Relaxed structures: I41/amd Sn(100) on I41md NbAs(001)

7 cells of Sn(100) on 11 of NbAs(001), with [013] along [3-10]; the film is strained by +3.4% and −2.5% in the plane and −0.5% along its normal. The learned potential PET-MAD placed the film on the substrate, for up to three pairs of terminations. DFT then relaxed up to 6 Å on each side of the interface, with the rest of the substrate held and the rest of the film rigid, and the same atoms of each slab alone.

The strained slab of I41/amd Sn(100) alone (Sn56), relaxed in r2SCAN+rVV10:
56
Lattice="3.4535 10.3606 0 -10.3606 6.9071 0 0 0 21.6" pbc="T T F"
Sn -0.506 1.855 6.595
Sn -2.474 4.087 6.599
Sn -0.004 6.058 6.604
Sn -4.455 6.295 6.597
Sn -8.887 6.553 6.601
Sn 2.461 8.033 6.6
Sn -1.986 8.271 6.599
Sn -6.416 8.525 6.602
Sn 0.478 10.244 6.597
Sn -3.951 10.499 6.599
Sn -8.402 10.734 6.595
Sn -1.487 12.474 6.598
Sn -5.936 12.712 6.599
Sn -3.467 14.685 6.595
Sn 0.666 2.794 9.315
Sn -3.648 3.147 9.318
Sn -1.181 5.12 9.32
Sn -5.747 5.261 9.316
Sn 1.285 7.094 9.318
Sn -3.281 7.234 9.314
Sn -7.593 7.588 9.319
Sn -0.815 9.206 9.318
Sn -5.127 9.56 9.319
Sn 1.652 11.181 9.316
Sn -2.661 11.534 9.319
Sn -7.229 11.674 9.315
Sn -4.761 13.648 9.318
Sn -6.608 15.975 9.32
Sn -0.394 1.962 12.267
Sn -2.615 3.967 12.268
Sn -0.148 5.94 12.268
Sn -9.029 6.434 12.268
Sn -4.341 6.402 12.267
Sn 2.319 7.914 12.268
Sn -6.562 8.407 12.268
Sn -1.874 8.376 12.267
Sn 0.592 10.349 12.267
Sn -4.095 10.381 12.268
Sn -8.288 10.842 12.267
Sn -1.628 12.354 12.268
Sn -5.821 12.816 12.267
Sn -3.354 14.789 12.267
Sn 0.701 2.829 15.001
Sn -3.687 3.117 15.006
Sn -1.22 5.09 15.006
Sn -5.713 5.296 15.001
Sn 1.246 7.064 15.006
Sn -3.246 7.269 15.001
Sn -7.634 7.557 15.006
Sn -0.779 9.243 15.001
Sn -5.167 9.531 15.006
Sn 1.688 11.216 15.001
Sn -2.7 11.504 15.006
Sn -7.193 11.71 15.001
Sn -4.726 13.683 15.001
Sn -6.647 15.944 15.006
